Relaxed structures: P4/nmm CuMnAs(001) on Pm-3m SrTiO3(100)

1 cell of CuMnAs(001) on 1 of SrTiO3(100), with [010] along [010]; the film is strained by +3.3% and +3.3% in the plane and −3.6% along its normal. The learned potential PET-MAD placed the film on the substrate, for up to three pairs of terminations. DFT then relaxed up to 6 Å on each side of the interface, with the rest of the substrate held and the rest of the film rigid, and the same atoms of each slab alone.

The interface (4 As, 4 Cu, 4 Mn, 15 O, 5 Sr and 5 Ti atoms), relaxed in r2SCAN+rVV10:
37
Lattice="3.902 0 0 0 3.902 0 0 0 43.2" pbc="T T F"
O 1.948 1.948 6.594
Sr 0.004 0.002 6.803
O 3.901 1.949 8.54
Ti 1.952 1.952 8.495
O 1.95 3.9 8.539
Sr 0.002 0.001 10.548
O 1.95 1.949 10.506
O 1.951 0 12.441
O 0 1.951 12.441
Ti 1.951 1.951 12.441
Sr 0 0 14.392
O 1.951 1.951 14.392
O 1.951 0 16.343
O 0 1.951 16.343
Ti 1.951 1.951 16.343
Sr 0 0 18.294
O 1.951 1.951 18.294
Ti 1.949 1.952 20.233
O 0.001 1.95 20.257
O 1.952 3.901 20.257
Sr 3.901 0 22.226
O 1.951 1.95 22.211
Ti 1.95 1.951 24.108
O 3.902 1.95 24.151
O 1.951 3.901 24.151
Cu 3.901 1.95 26.142
Cu 1.95 3.901 26.142
As 3.901 3.901 27.592
Mn 1.95 1.95 28.019
Mn 3.9 3.901 30.059
As 1.949 1.949 30.505
Cu 3.9 1.949 32.076
Cu 1.949 3.9 32.076
As 3.9 3.9 33.671
Mn 1.949 1.949 34.128
Mn 3.9 3.9 36.064
As 1.949 1.949 36.522

The strained slab of P4/nmm CuMnAs(001) alone (4 As, 4 Cu and 4 Mn atoms), relaxed in r2SCAN+rVV10:
12
Lattice="3.902 0 0 0 3.902 0 0 0 24" pbc="T T F"
Cu 1.95 0.001 6.928
Cu 3.901 1.951 6.928
As 3.901 0 8.279
Mn 1.95 1.952 8.73
Mn 3.901 0 10.763
As 1.951 1.95 11.22
Cu 0 1.95 12.797
Cu 1.951 3.901 12.797
As 0 3.901 14.392
Mn 1.951 1.95 14.85
Mn 0 3.901 16.786
As 1.951 1.95 17.243

The interface (4 As, 4 Cu, 4 Mn, 15 O, 5 Sr and 5 Ti atoms), relaxed in r2SCAN+rVV10:
37
Lattice="3.902 0 0 0 3.902 0 0 0 44.8" pbc="T T F"
O 1.948 1.948 7.287
Sr 0.004 0.002 7.495
O 3.901 1.949 9.233
Ti 1.952 1.952 9.187
O 1.95 3.9 9.232
Sr 0.002 0.001 11.241
O 1.95 1.949 11.198
O 1.951 0 13.133
O 0 1.951 13.133
Ti 1.951 1.951 13.133
Sr 0 0 15.084
O 1.951 1.951 15.084
O 1.951 0 17.035
O 0 1.951 17.035
Ti 1.951 1.951 17.035
Sr 0 0 18.986
O 1.951 1.951 18.986
Ti 1.987 1.95 20.934
O 3.893 1.951 20.917
O 1.946 0 20.951
O 1.916 1.951 22.892
Sr 0.07 3.901 22.896
O 3.841 1.95 24.57
Ti 2.083 1.949 24.817
O 1.795 0 25.091
Mn 1.332 3.901 27.218
As 3.268 1.95 27.441
Mn 3.162 1.955 29.898
As 1.232 0.003 30.274
Cu 3.18 0.003 31.898
Cu 1.229 1.954 31.902
As 3.184 1.954 33.475
Mn 1.233 0.003 33.932
Mn 3.184 1.954 35.868
As 1.233 0.003 36.326
Cu 3.184 0.003 37.921
Cu 1.233 1.954 37.921

The strained slab of P4/nmm CuMnAs(001) alone (4 As, 4 Cu and 4 Mn atoms), relaxed in r2SCAN+rVV10:
12
Lattice="3.902 0 0 0 3.902 0 0 0 24" pbc="T T F"
As 0.028 1.945 6.693
Mn 1.979 3.896 7.05
Mn 0.027 1.951 9.171
As 1.978 0.001 9.661
Cu 0.028 0.001 11.222
Cu 1.978 1.952 11.222
As 0.027 1.953 12.797
Mn 1.978 0.002 13.255
Mn 0.027 1.953 15.191
As 1.978 0.002 15.648
Cu 0.027 0.002 17.243
Cu 1.978 1.953 17.243

The interface (4 As, 4 Cu, 4 Mn, 15 O, 5 Sr and 5 Ti atoms), relaxed in r2SCAN+rVV10:
37
Lattice="3.902 0 0 0 3.902 0 0 0 44.8" pbc="T T F"
O 1.989 0.034 6.983
O 0.046 1.979 6.99
Ti 1.89 1.905 7.077
Sr 3.867 3.886 8.817
O 1.97 1.957 8.918
O 1.979 0.001 10.869
Ti 1.908 1.948 10.886
O 0.022 1.952 10.868
Sr 0 0 12.807
O 1.951 1.951 12.807
O 1.951 0 14.758
O 0 1.951 14.758
Ti 1.951 1.951 14.758
Sr 0 0 16.709
O 1.951 1.951 16.709
O 1.951 0 18.66
O 0 1.951 18.66
Ti 1.951 1.951 18.66
O 1.951 1.951 20.6
Sr 0 3.901 20.567
O 1.951 0 22.532
O 3.901 1.951 22.532
Ti 1.951 1.949 22.577
Sr 0 3.9 24.27
O 1.95 1.951 24.532
Mn 1.952 1.952 26.7
As 0.001 0.001 27.186
Mn 0.003 0.002 29.655
As 1.954 1.953 30.006
Cu 1.954 0.002 31.631
Cu 0.003 1.953 31.631
As 0.003 0.002 33.203
Mn 1.954 1.953 33.661
Mn 0.003 0.002 35.597
As 1.954 1.953 36.054
Cu 1.954 0.002 37.649
Cu 0.003 1.953 37.649
